Relaxed structures from a DFT study of the reaction O-H* + SiH3(NEt2) → O-SiH3* + HNEt2 (first ligand exchange) on amorphous SiO2 with 4.1 OH per nm²

They can include metastable forms and reference structures, such as a clean host or a free molecule. Learned potentials proposed many of the starting structures, and made any amorphous part.

A molecule (C4H13NSi), relaxed in r2SCAN+rVV10:
19
C4H13NSi
Si -1.157 -0.527 1.86
H -2.561 -0.819 1.433
H -1.223 0.604 2.819
H -0.643 -1.755 2.516
C 1.311 1.77 -0.299
C -0.076 1.266 0.077
N -0.072 -0.095 0.604
C 0.462 -1.128 -0.279
C -0.295 -1.294 -1.593
H 1.261 2.822 -0.582
H 1.726 1.224 -1.147
H 1.997 1.668 0.543
H -0.492 1.916 0.851
H -0.744 1.36 -0.792
H 0.446 -2.073 0.271
H 1.517 -0.92 -0.489
H -0.233 -0.395 -2.209
H 0.125 -2.118 -2.173
H -1.35 -1.505 -1.411

A slab (C4H25NO60Si30), relaxed in r2SCAN+rVV10 with the first 34 atoms held:
120
Lattice="12.0481 0 0 -0.1842 12.0409 0 0 0 27.5" pbc="T T F"
H 6.495 8.504 6
H 1.397 2.37 6.221
H 5.891 4.253 6.189
H 11.44 11.547 6.235
O 0.269 11.591 6.618
O 0.771 2.226 6.933
O 8.161 3.645 7.092
H 10.633 4.226 7.212
Si 6.606 3.958 7.436
Si 6.571 8.685 7.449
Si 0.771 0.764 7.654
O 7.192 10.182 7.743
H 2.94 4.14 7.884
Si 9.444 3.98 8.027
O 5.941 2.668 8.148
O 7.549 7.546 8.092
O 5.076 8.57 8.086
O 2.237 0.405 8.21
O 6.488 5.182 8.481
O 9.145 0.083 8.704
O 11.695 0.874 8.784
O 9.067 5.368 8.81
O 3.884 10.753 8.875
O 9.703 2.679 8.951
Si 7.654 6.183 8.968
Si 7.948 10.878 9
Si 3.326 0.06 9.347
Si 10.2 1.178 9.301
Si 4.285 9.267 9.312
O 8.806 9.659 9.647
O 2.968 8.441 9.835
O 6.863 11.426 10.101
O 5.329 9.28 10.562
O 2.308 11.819 10.685
Si 3.023 4.297 9.33
O 3.025 5.893 9.458
O 4.469 1.163 9.659
Si 5.364 2.51 9.663
O 4.392 3.747 9.992
O 1.817 3.594 10.155
O 7.316 6.421 10.533
Si 2.85 7.02 10.571
O 6.539 2.595 10.789
O 10.348 1.096 10.903
Si 9.194 9.467 11.217
O 1.402 6.782 11.264
O 11.733 3.281 11.528
O 10.668 10.013 11.522
O 4.132 7.031 11.578
Si 1.299 3.318 11.666
O 9.001 7.953 11.711
Si 7.105 11.483 11.703
O 9.039 3.178 11.757
Si 10.456 2.374 11.904
Si 4.965 8.4 11.912
Si 7.615 2.422 11.987
Si 7.659 7.07 11.968
Si 2.003 0.284 12.14
O 7.97 0.847 12.065
O 8.163 10.343 12.105
O 1.952 1.922 12.22
O 0.323 11.801 12.38
O 6.407 7.984 12.497
O 1.687 4.583 12.64
Si 1.16 6.135 12.739
O 5.853 11.31 12.71
Si 11.399 10.607 12.836
O 3.979 9.257 12.858
O 7.946 6.018 13.15
O 11.704 6.163 13.337
O 2.758 11.624 13.268
O 10.725 1.862 13.401
O 0.197 9.357 13.409
O 7.103 2.767 13.481
O 1.952 7.2 13.695
H 3.947 4.647 13.93
O 10.321 11.282 13.877
Si 3.364 10.276 13.958
H 5.686 4.711 14.237
H 4.719 6.188 14.285
Si 1.149 8.462 14.378
H 7.99 10.305 14.398
Si 5.959 11.254 14.358
Si 10.313 0.751 14.497
C 4.721 5.126 14.532
H 4.113 2.56 14.723
Si 8.278 6.352 14.726
O 9.702 7.147 14.747
O 7.134 10.238 14.839
O 6.272 0.71 14.914
O 8.799 1.142 14.928
Si 7.36 1.899 14.854
Si 11.204 6.568 14.864
O 2.282 9.496 14.884
O 4.568 10.696 14.938
H 7.033 8.182 15.202
H 1.741 2.07 15.272
H 2.014 3.809 15.318
O 7.121 7.242 15.413
O 0.151 7.743 15.43
O 8.548 5 15.556
O 11.308 0.792 15.77
C 3.768 2.589 15.76
C 2.272 2.865 15.8
H 7.902 4.287 15.785
O 11.283 5.285 15.842
H 10.401 4.902 15.988
C 4.472 4.969 16.02
O 7.11 2.902 16.088
H 3.982 1.603 16.178
H 11.318 1.58 16.316
H 6.099 3.157 16.25
H 3.479 5.364 16.272
N 4.606 3.567 16.5
H 5.202 5.568 16.572
H 1.897 2.898 16.825
Si 4.542 3.441 18.256
H 4.688 2.008 18.595
H 3.273 3.969 18.818
H 5.671 4.24 18.782

A slab (C4H25NO60Si30), relaxed in r2SCAN+rVV10 with the first 34 atoms held:
120
Lattice="12.0481 0 0 -0.1842 12.0409 0 0 0 27.5" pbc="T T F"
H 6.495 8.504 6
H 1.397 2.37 6.221
H 5.891 4.253 6.189
H 11.44 11.547 6.235
O 0.269 11.591 6.618
O 0.771 2.226 6.933
O 8.161 3.645 7.092
H 10.633 4.226 7.212
Si 6.606 3.958 7.436
Si 6.571 8.685 7.449
Si 0.771 0.764 7.654
O 7.192 10.182 7.743
H 2.94 4.14 7.884
Si 9.444 3.98 8.027
O 5.941 2.668 8.148
O 7.549 7.546 8.092
O 5.076 8.57 8.086
O 2.237 0.405 8.21
O 6.488 5.182 8.481
O 9.145 0.083 8.704
O 11.695 0.874 8.784
O 9.067 5.368 8.81
O 3.884 10.753 8.875
O 9.703 2.679 8.951
Si 7.654 6.183 8.968
Si 7.948 10.878 9
Si 3.326 0.06 9.347
Si 10.2 1.178 9.301
Si 4.285 9.267 9.312
O 8.806 9.659 9.647
O 2.968 8.441 9.835
O 6.863 11.426 10.101
O 5.329 9.28 10.562
O 2.308 11.819 10.685
Si 3.024 4.298 9.329
O 3.025 5.893 9.46
O 4.469 1.164 9.658
Si 5.364 2.511 9.664
O 4.393 3.748 9.991
O 1.818 3.592 10.151
O 7.316 6.418 10.535
Si 2.847 7.02 10.572
O 6.536 2.596 10.793
O 10.351 1.1 10.902
Si 9.19 9.466 11.219
O 1.399 6.783 11.264
O 11.73 3.295 11.52
O 10.664 10.008 11.528
O 4.127 7.033 11.584
O 9.039 3.185 11.746
Si 1.296 3.322 11.663
O 8.997 7.952 11.712
Si 7.105 11.488 11.703
Si 10.456 2.383 11.896
Si 4.962 8.401 11.913
Si 7.619 2.425 11.986
Si 7.655 7.069 11.97
Si 1.996 0.283 12.137
O 7.976 0.85 12.062
O 8.159 10.344 12.106
O 1.935 1.918 12.214
O 0.318 11.796 12.374
O 6.404 7.984 12.498
O 1.693 4.583 12.636
Si 1.162 6.133 12.74
O 5.854 11.325 12.713
Si 11.398 10.604 12.839
O 3.981 9.264 12.859
O 7.94 6.024 13.158
O 11.708 6.154 13.345
O 2.749 11.625 13.268
O 10.726 1.872 13.392
O 0.198 9.357 13.413
O 7.123 2.77 13.486
O 1.954 7.202 13.691
O 10.326 11.284 13.883
Si 3.364 10.281 13.96
H 4.103 2.381 14.068
H 3.823 4.909 14.105
H 5.58 4.753 14.212
Si 1.153 8.462 14.379
H 7.994 10.321 14.401
Si 5.961 11.264 14.36
Si 10.333 0.759 14.492
H 4.803 6.311 14.511
C 4.707 5.236 14.656
Si 8.278 6.373 14.731
O 9.709 7.153 14.744
O 7.136 10.245 14.837
O 6.287 0.716 14.927
O 8.819 1.141 14.935
Si 7.383 1.899 14.857
Si 11.208 6.567 14.868
O 2.285 9.496 14.886
O 4.569 10.707 14.936
H 7.057 8.226 15.191
H 2.171 3.112 15.32
Si 3.524 2.501 15.42
O 7.136 7.287 15.411
O 0.157 7.741 15.432
O 8.529 5.029 15.579
O 11.347 0.815 15.75
H 7.89 4.305 15.787
O 11.272 5.29 15.855
H 10.385 4.921 16.006
H 3.433 1.181 16.083
O 7.122 2.901 16.091
C 4.594 4.94 16.139
H 11.444 1.649 16.214
H 6.095 3.106 16.204
N 4.595 3.484 16.429
H 3.686 5.408 16.537
H 5.444 5.382 16.671
C 4.51 3.198 17.882
H 4.804 2.156 18.024
H 2.391 2.774 18.086
H 5.268 3.814 18.376
H 2.806 4.465 18.383
C 3.146 3.438 18.513
H 3.194 3.236 19.584

A slab (C4H25NO60Si30), relaxed in r2SCAN+rVV10 with the first 34 atoms held:
120
Lattice="12.0481 0 0 -0.1842 12.0409 0 0 0 27.5" pbc="T T F"
H 6.495 8.504 6
H 1.397 2.37 6.221
H 5.891 4.253 6.189
H 11.44 11.547 6.235
O 0.269 11.591 6.618
O 0.771 2.226 6.933
O 8.161 3.645 7.092
H 10.633 4.226 7.212
Si 6.606 3.958 7.436
Si 6.571 8.685 7.449
Si 0.771 0.764 7.654
O 7.192 10.182 7.743
H 2.94 4.14 7.884
Si 9.444 3.98 8.027
O 5.941 2.668 8.148
O 7.549 7.546 8.092
O 5.076 8.57 8.086
O 2.237 0.405 8.21
O 6.488 5.182 8.481
O 9.145 0.083 8.704
O 11.695 0.874 8.784
O 9.067 5.368 8.81
O 3.884 10.753 8.875
O 9.703 2.679 8.951
Si 7.654 6.183 8.968
Si 7.948 10.878 9
Si 3.326 0.06 9.347
Si 10.2 1.178 9.301
Si 4.285 9.267 9.312
O 8.806 9.659 9.647
O 2.968 8.441 9.835
O 6.863 11.426 10.101
O 5.329 9.28 10.562
O 2.308 11.819 10.685
Si 3.025 4.299 9.329
O 3.036 5.895 9.451
O 4.469 1.162 9.658
Si 5.364 2.51 9.662
O 4.392 3.745 9.992
O 1.818 3.602 10.157
O 7.316 6.422 10.532
Si 2.854 7.017 10.567
O 6.543 2.594 10.781
O 10.347 1.101 10.904
Si 9.195 9.469 11.218
O 1.407 6.77 11.257
O 11.736 3.286 11.531
O 10.665 10.019 11.533
O 4.133 7.028 11.579
Si 1.304 3.32 11.67
O 9.002 7.955 11.711
Si 7.104 11.486 11.702
O 9.038 3.179 11.764
Si 10.458 2.379 11.907
Si 4.966 8.398 11.912
Si 7.61 2.428 11.987
Si 7.66 7.071 11.966
Si 2.002 0.282 12.141
O 7.961 0.851 12.076
O 8.163 10.348 12.104
O 1.953 1.919 12.214
O 0.323 11.8 12.395
O 6.409 7.985 12.495
O 1.702 4.579 12.648
Si 1.17 6.131 12.737
O 5.848 11.301 12.703
O 3.978 9.254 12.858
Si 11.385 10.618 12.853
O 7.947 6.015 13.144
O 11.715 6.149 13.337
O 2.762 11.622 13.267
O 10.731 1.871 13.404
O 0.171 9.366 13.443
O 7.075 2.786 13.471
O 1.953 7.212 13.681
O 10.298 11.305 13.88
Si 3.365 10.273 13.958
Si 5.964 11.245 14.349
Si 1.145 8.462 14.383
H 7.996 10.302 14.374
Si 10.296 0.775 14.506
H 4.047 2.492 14.521
H 4.997 4.807 14.737
Si 8.283 6.361 14.717
O 9.718 7.133 14.741
Si 7.332 1.923 14.847
O 7.145 10.234 14.825
O 6.285 0.7 14.898
O 8.792 1.21 14.94
Si 11.215 6.548 14.863
O 2.281 9.495 14.883
O 4.574 10.691 14.935
H 1.823 1.571 15.108
H 3.275 4.834 15.085
H 7.064 8.222 15.163
H 1.77 3.32 15.326
O 7.143 7.283 15.382
O 0.164 7.719 15.436
C 3.748 2.418 15.573
C 4.263 4.809 15.555
O 8.521 5.012 15.564
C 2.231 2.399 15.688
O 11.281 0.795 15.785
H 7.851 4.326 15.792
O 11.283 5.26 15.834
H 4.349 6.934 15.777
H 4.155 1.479 15.95
H 10.399 4.89 15.995
O 7.021 2.923 16.075
H 6.02 3.155 16.201
H 11.308 1.583 16.33
N 4.412 3.532 16.3
C 4.434 6.049 16.409
H 1.921 2.25 16.726
H 5.412 6.092 16.886
H 3.656 6.114 17.175
Si 4.164 3.502 18.042
H 4.274 2.07 18.407
H 2.843 4.016 18.486
H 5.232 4.283 18.701

A slab (C4H25NO60Si30), relaxed in r2SCAN+rVV10 with the first 34 atoms held:
120
Lattice="12.0481 0 0 -0.1842 12.0409 0 0 0 27.5" pbc="T T F"
H 6.495 8.504 6
H 1.397 2.37 6.221
H 5.891 4.253 6.189
H 11.44 11.547 6.236
O 0.269 11.59 6.618
O 0.771 2.226 6.933
O 8.161 3.645 7.092
H 10.634 4.226 7.212
Si 6.606 3.958 7.436
Si 6.571 8.685 7.449
Si 0.771 0.764 7.654
O 7.192 10.182 7.744
H 2.94 4.14 7.884
Si 9.444 3.98 8.027
O 5.941 2.668 8.148
O 7.549 7.546 8.092
O 5.076 8.57 8.086
O 2.237 0.405 8.21
O 6.488 5.182 8.481
O 9.145 0.083 8.704
O 11.695 0.874 8.784
O 9.067 5.368 8.81
O 3.884 10.753 8.875
O 9.703 2.679 8.951
Si 7.654 6.183 8.968
Si 7.948 10.878 9
Si 3.326 0.06 9.346
Si 10.2 1.178 9.301
Si 4.285 9.267 9.312
O 8.806 9.659 9.647
O 2.968 8.441 9.835
O 6.863 11.426 10.101
O 5.329 9.28 10.562
O 2.308 11.819 10.685
Si 3.023 4.297 9.33
O 3.023 5.893 9.458
O 4.469 1.164 9.659
Si 5.364 2.511 9.664
O 4.392 3.747 9.992
O 1.818 3.592 10.155
O 7.317 6.421 10.533
Si 2.85 7.02 10.571
O 6.538 2.596 10.789
O 10.349 1.096 10.903
Si 9.194 9.467 11.217
O 1.402 6.783 11.265
O 11.733 3.281 11.529
O 10.668 10.012 11.521
O 4.132 7.03 11.579
Si 1.299 3.318 11.667
O 9.001 7.953 11.711
Si 7.105 11.483 11.703
O 9.04 3.178 11.756
Si 10.456 2.374 11.905
Si 4.965 8.399 11.912
Si 7.616 2.423 11.987
Si 7.66 7.07 11.968
Si 2.003 0.284 12.14
O 7.97 0.848 12.064
O 8.163 10.344 12.105
O 1.952 1.921 12.221
O 0.323 11.8 12.381
O 6.407 7.984 12.497
O 1.688 4.582 12.64
Si 1.161 6.134 12.74
O 5.853 11.31 12.711
Si 11.399 10.606 12.836
O 3.979 9.256 12.858
O 7.946 6.018 13.15
O 11.705 6.161 13.338
O 2.758 11.623 13.268
O 10.724 1.861 13.401
O 0.198 9.356 13.409
O 7.106 2.768 13.481
O 1.954 7.199 13.695
O 10.322 11.281 13.877
H 3.935 4.666 13.954
Si 3.364 10.275 13.958
H 5.678 4.711 14.244
H 4.726 6.196 14.31
Si 1.15 8.461 14.378
H 7.995 10.315 14.409
Si 5.959 11.255 14.359
Si 10.314 0.75 14.497
C 4.719 5.134 14.551
H 4.107 2.57 14.728
Si 8.278 6.356 14.726
O 9.703 7.149 14.745
O 7.135 10.241 14.841
O 6.27 0.712 14.913
O 8.799 1.138 14.927
Si 7.362 1.898 14.854
Si 11.204 6.568 14.864
O 2.282 9.495 14.884
O 4.569 10.696 14.937
H 7.037 8.19 15.199
H 1.733 2.097 15.274
H 2.019 3.833 15.337
O 7.123 7.25 15.41
O 0.152 7.743 15.43
O 8.545 5.006 15.56
O 11.309 0.791 15.769
C 3.764 2.595 15.766
C 2.27 2.882 15.809
H 7.902 4.29 15.785
O 11.28 5.285 15.842
H 10.397 4.907 15.992
C 4.483 4.969 16.041
O 7.115 2.9 16.088
H 3.971 1.605 16.178
H 11.329 1.584 16.309
H 6.106 3.152 16.254
H 3.496 5.371 16.304
N 4.609 3.563 16.511
H 5.223 5.559 16.59
H 1.896 2.907 16.836
Si 4.558 3.421 18.265
H 4.714 1.986 18.589
H 3.289 3.936 18.843
H 5.686 4.221 18.789

A slab (H14O60Si30), relaxed in r2SCAN+rVV10 with the first 34 atoms held:
104
Lattice="12.0481 0 0 -0.1842 12.0409 0 0 0 27.5" pbc="T T F"
H 6.495 8.504 6
H 1.397 2.37 6.221
H 5.891 4.253 6.189
H 11.44 11.547 6.235
O 0.269 11.591 6.618
O 0.771 2.226 6.933
O 8.161 3.645 7.092
H 10.633 4.226 7.212
Si 6.606 3.958 7.436
Si 6.571 8.685 7.449
Si 0.771 0.764 7.654
O 7.192 10.182 7.743
H 2.94 4.14 7.884
Si 9.444 3.98 8.027
O 5.941 2.668 8.148
O 7.549 7.546 8.092
O 5.076 8.57 8.086
O 2.237 0.405 8.21
O 6.488 5.182 8.481
O 9.145 0.083 8.704
O 11.695 0.874 8.784
O 9.067 5.368 8.81
O 3.884 10.753 8.875
O 9.703 2.679 8.951
Si 7.654 6.183 8.968
Si 7.948 10.878 9
Si 3.326 0.06 9.347
Si 10.2 1.178 9.301
Si 4.285 9.267 9.312
O 8.806 9.659 9.647
O 2.968 8.441 9.835
O 6.863 11.426 10.101
O 5.329 9.28 10.562
O 2.308 11.819 10.685
Si 3.018 4.295 9.33
O 3.014 5.891 9.456
O 4.47 1.165 9.661
Si 5.368 2.514 9.67
O 4.388 3.748 9.987
O 1.813 3.591 10.16
O 7.324 6.418 10.537
Si 2.854 7.019 10.569
O 6.528 2.619 10.812
O 10.354 1.096 10.901
Si 9.198 9.473 11.215
O 1.41 6.779 11.274
O 11.732 3.28 11.549
O 10.685 9.999 11.5
O 4.138 7.026 11.573
Si 1.3 3.31 11.672
O 9.005 7.959 11.712
Si 7.109 11.49 11.706
O 9.041 3.183 11.768
Si 10.45 2.368 11.907
Si 4.964 8.399 11.91
O 7.969 0.861 12.038
Si 7.61 2.434 12.011
Si 7.66 7.082 11.966
Si 2.015 0.278 12.143
O 8.182 10.361 12.102
O 1.945 1.913 12.226
O 0.34 11.781 12.387
O 6.411 7.998 12.487
O 1.692 4.569 12.652
Si 1.181 6.12 12.743
O 5.866 11.322 12.727
O 3.968 9.252 12.849
Si 11.426 10.571 12.815
O 7.945 6.053 13.171
O 11.717 6.137 13.346
O 2.775 11.62 13.264
O 10.72 1.832 13.399
O 0.223 9.309 13.367
O 7.141 2.76 13.524
O 1.966 7.173 13.713
O 10.367 11.224 13.881
Si 3.375 10.273 13.956
Si 1.173 8.45 14.37
Si 5.957 11.278 14.38
Si 10.301 0.697 14.469
H 8.028 10.431 14.536
Si 8.238 6.466 14.731
O 8.757 0.947 14.828
Si 11.197 6.599 14.837
O 9.708 7.186 14.759
O 6.234 0.73 14.948
Si 7.389 1.857 14.882
O 2.281 9.5 14.88
O 7.136 10.264 14.862
O 4.577 10.674 14.937
H 7.038 8.351 15.137
O 7.111 7.41 15.361
O 0.156 7.747 15.424
O 8.344 5.115 15.633
H 1.737 0.806 15.702
H 0.673 2.958 15.674
O 11.226 0.887 15.773
H 11.815 4.648 15.841
O 11.113 5.306 15.829
H 9.249 4.938 15.937
H 7.531 3.709 16.072
Si 0.589 1.575 16.232
O 7.306 2.764 16.187
H 0.624 1.645 17.705

A slab (H14O60Si30), relaxed in r2SCAN+rVV10 with the first 34 atoms held:
104
Lattice="12.0481 0 0 -0.1842 12.0409 0 0 0 27.5" pbc="T T F"
H 6.495 8.504 6
H 1.397 2.37 6.221
H 5.891 4.253 6.189
H 11.44 11.547 6.235
O 0.269 11.591 6.618
O 0.771 2.226 6.933
O 8.161 3.645 7.092
H 10.633 4.226 7.212
Si 6.606 3.958 7.436
Si 6.571 8.685 7.449
Si 0.771 0.764 7.654
O 7.192 10.182 7.743
H 2.94 4.14 7.884
Si 9.444 3.98 8.027
O 5.941 2.668 8.148
O 7.549 7.546 8.092
O 5.076 8.57 8.086
O 2.237 0.405 8.21
O 6.488 5.182 8.481
O 9.145 0.083 8.704
O 11.695 0.874 8.784
O 9.067 5.368 8.81
O 3.884 10.753 8.875
O 9.703 2.679 8.951
Si 7.654 6.183 8.968
Si 7.948 10.878 9
Si 3.326 0.06 9.347
Si 10.2 1.178 9.301
Si 4.285 9.267 9.312
O 8.806 9.659 9.647
O 2.968 8.441 9.835
O 6.863 11.426 10.101
O 5.329 9.28 10.562
O 2.308 11.819 10.685
Si 3.018 4.295 9.33
O 3.015 5.892 9.457
O 4.47 1.165 9.661
Si 5.368 2.514 9.67
O 4.387 3.747 9.988
O 1.812 3.594 10.16
O 7.321 6.418 10.536
Si 2.853 7.019 10.571
O 6.529 2.619 10.813
O 10.353 1.095 10.902
Si 9.198 9.47 11.213
O 1.41 6.782 11.276
O 10.687 9.99 11.493
O 11.73 3.279 11.55
O 4.136 7.029 11.576
Si 1.298 3.311 11.672
O 9.002 7.957 11.712
Si 7.11 11.49 11.705
O 9.043 3.182 11.772
Si 10.451 2.365 11.91
Si 4.961 8.402 11.911
O 7.97 0.86 12.037
Si 7.611 2.433 12.012
Si 7.655 7.082 11.966
Si 2.011 0.28 12.142
O 8.183 10.361 12.101
O 1.945 1.914 12.222
O 0.335 11.781 12.374
O 6.408 8 12.488
O 1.689 4.569 12.653
Si 1.179 6.121 12.744
O 5.867 11.323 12.727
O 3.966 9.259 12.846
Si 11.43 10.566 12.805
O 7.939 6.052 13.172
O 11.713 6.142 13.344
O 2.764 11.624 13.271
O 10.724 1.828 13.402
O 0.235 9.309 13.357
O 7.143 2.758 13.526
O 1.966 7.17 13.716
O 10.364 11.213 13.868
Si 3.373 10.277 13.957
Si 1.175 8.452 14.368
Si 5.958 11.278 14.38
Si 10.309 0.682 14.462
H 8.025 10.418 14.52
Si 8.233 6.47 14.731
O 8.764 0.943 14.824
Si 11.192 6.609 14.833
O 9.702 7.192 14.754
Si 7.397 1.853 14.88
O 2.284 9.499 14.883
O 7.136 10.26 14.859
O 4.576 10.678 14.936
O 6.241 0.728 14.951
H 7.032 8.354 15.136
O 7.106 7.413 15.361
O 0.15 7.756 15.42
O 8.341 5.121 15.635
O 11.249 0.828 15.758
H 0.644 2.932 15.769
O 11.108 5.319 15.829
H 11.819 4.669 15.852
H 9.246 4.95 15.944
H 7.54 3.707 16.069
O 7.328 2.76 16.188
Si 0.096 1.859 16.654
H 1.223 1.121 17.255
H 11.308 2.498 17.693

A slab (H14O60Si30), relaxed in r2SCAN+rVV10 with the first 34 atoms held:
104
Lattice="12.0481 0 0 -0.1842 12.0409 0 0 0 27.5" pbc="T T F"
H 6.495 8.504 6
H 1.397 2.37 6.221
H 5.891 4.253 6.189
H 11.44 11.547 6.236
O 0.269 11.59 6.618
O 0.771 2.226 6.933
O 8.161 3.645 7.092
H 10.634 4.226 7.212
Si 6.606 3.958 7.436
Si 6.571 8.685 7.449
Si 0.771 0.764 7.654
O 7.192 10.182 7.744
H 2.94 4.14 7.884
Si 9.444 3.98 8.027
O 5.941 2.668 8.148
O 7.549 7.546 8.092
O 5.076 8.57 8.086
O 2.237 0.405 8.21
O 6.488 5.182 8.481
O 9.145 0.083 8.704
O 11.695 0.874 8.784
O 9.067 5.368 8.81
O 3.884 10.753 8.875
O 9.703 2.679 8.951
Si 7.654 6.183 8.968
Si 7.948 10.878 9
Si 3.326 0.06 9.346
Si 10.2 1.178 9.301
Si 4.285 9.267 9.312
O 8.806 9.659 9.647
O 2.968 8.441 9.835
O 6.863 11.426 10.101
O 5.329 9.28 10.562
O 2.308 11.819 10.685
Si 3.018 4.295 9.33
O 3.013 5.891 9.456
O 4.47 1.165 9.661
Si 5.367 2.515 9.67
O 4.387 3.749 9.988
O 1.813 3.592 10.16
O 7.326 6.418 10.537
Si 2.854 7.019 10.57
O 6.529 2.62 10.811
O 10.356 1.096 10.902
Si 9.199 9.474 11.214
O 1.411 6.779 11.277
O 10.684 10.001 11.499
O 11.732 3.28 11.551
O 4.138 7.025 11.573
Si 1.301 3.31 11.673
O 9.007 7.96 11.712
Si 7.109 11.491 11.706
O 9.042 3.183 11.77
Si 10.451 2.368 11.908
Si 4.965 8.398 11.91
O 7.97 0.862 12.035
Si 7.61 2.434 12.011
Si 7.661 7.082 11.966
Si 2.017 0.278 12.143
O 8.181 10.362 12.102
O 1.947 1.913 12.226
O 0.342 11.78 12.389
O 6.412 7.997 12.486
O 1.693 4.568 12.654
Si 1.182 6.12 12.746
O 5.868 11.325 12.729
Si 11.427 10.571 12.815
O 3.971 9.25 12.85
O 7.948 6.053 13.171
O 2.78 11.619 13.26
O 10.721 1.831 13.401
O 11.719 6.136 13.353
O 0.222 9.307 13.367
O 7.138 2.758 13.523
O 1.968 7.174 13.714
O 10.368 11.224 13.882
Si 3.377 10.273 13.955
Si 1.174 8.452 14.37
Si 5.957 11.28 14.382
Si 10.298 0.696 14.47
H 8.028 10.432 14.538
Si 8.24 6.468 14.731
O 8.752 0.944 14.824
Si 11.198 6.602 14.842
O 9.709 7.189 14.76
Si 7.387 1.858 14.881
O 2.281 9.503 14.879
O 7.136 10.265 14.864
O 4.578 10.674 14.938
O 6.231 0.732 14.952
H 7.038 8.352 15.136
O 7.112 7.412 15.361
O 0.158 7.75 15.427
H 1.715 0.823 15.514
O 8.345 5.118 15.633
O 11.215 0.888 15.78
H 0.663 2.961 15.783
O 11.108 5.315 15.84
H 11.818 4.666 15.879
H 9.249 4.942 15.941
H 7.537 3.712 16.067
Si 0.611 1.53 16.202
O 7.31 2.768 16.184
H 0.755 1.448 17.668

A slab (H14O60Si30), relaxed in r2SCAN+rVV10 with the first 34 atoms held:
104
Lattice="12.0481 0 0 -0.1842 12.0409 0 0 0 27.5" pbc="T T F"
H 6.495 8.504 6
H 1.397 2.37 6.221
H 5.891 4.253 6.189
H 11.44 11.547 6.235
O 0.269 11.591 6.618
O 0.771 2.226 6.933
O 8.161 3.645 7.092
H 10.633 4.226 7.212
Si 6.606 3.958 7.436
Si 6.571 8.685 7.449
Si 0.771 0.764 7.654
O 7.192 10.182 7.743
H 2.94 4.14 7.884
Si 9.444 3.98 8.027
O 5.941 2.668 8.148
O 7.549 7.546 8.092
O 5.076 8.57 8.086
O 2.237 0.405 8.21
O 6.488 5.182 8.481
O 9.145 0.083 8.704
O 11.695 0.874 8.784
O 9.067 5.368 8.81
O 3.884 10.753 8.875
O 9.703 2.679 8.951
Si 7.654 6.183 8.968
Si 7.948 10.878 9
Si 3.326 0.06 9.347
Si 10.2 1.178 9.301
Si 4.285 9.267 9.312
O 8.806 9.659 9.647
O 2.968 8.441 9.835
O 6.863 11.426 10.101
O 5.329 9.28 10.562
O 2.308 11.819 10.685
Si 3.014 4.296 9.33
O 3.01 5.892 9.457
O 4.472 1.164 9.661
Si 5.363 2.516 9.668
O 4.387 3.751 9.987
O 1.811 3.585 10.154
O 7.312 6.423 10.531
Si 2.848 7.019 10.573
O 6.521 2.618 10.82
O 10.335 1.09 10.903
Si 9.202 9.468 11.213
O 1.408 6.782 11.278
O 11.73 3.268 11.537
O 10.687 9.99 11.5
O 4.138 7.025 11.571
Si 1.299 3.31 11.669
O 8.997 7.957 11.711
Si 7.106 11.481 11.703
O 9.038 3.178 11.764
Si 10.451 2.364 11.907
Si 4.959 8.398 11.91
Si 7.61 2.437 12.008
Si 7.652 7.08 11.962
Si 2.007 0.278 12.143
O 7.939 0.858 12.077
O 8.188 10.364 12.103
O 1.948 1.912 12.22
O 0.328 11.785 12.372
O 6.407 7.999 12.492
O 1.689 4.57 12.64
Si 1.17 6.12 12.749
O 5.858 11.287 12.712
O 3.965 9.251 12.85
Si 11.43 10.567 12.814
O 7.933 6.027 13.144
O 11.708 6.154 13.339
O 2.76 11.614 13.269
O 10.708 1.834 13.4
O 0.236 9.317 13.366
O 7.159 2.775 13.539
O 1.966 7.171 13.713
O 10.357 11.22 13.871
Si 3.357 10.264 13.959
Si 1.164 8.44 14.377
H 8.003 10.319 14.432
Si 5.954 11.23 14.358
Si 10.345 0.688 14.477
Si 8.259 6.405 14.709
O 9.699 7.164 14.732
Si 7.406 1.817 14.839
O 7.137 10.228 14.848
O 6.262 0.693 14.916
O 8.805 0.996 14.891
Si 11.197 6.571 14.856
O 2.279 9.487 14.889
O 4.569 10.67 14.936
H 7.017 8.243 15.171
O 7.111 7.304 15.382
O 0.143 7.746 15.423
O 8.503 5.054 15.565
O 11.334 0.763 15.75
H 7.834 4.365 15.7
O 11.25 5.292 15.841
H 10.365 4.928 16.001
O 7.256 2.769 16.139
H 11.494 1.614 16.163
Si 7.027 2.538 17.769
H 5.861 1.654 17.978
H 8.246 1.923 18.34
H 6.796 3.875 18.349
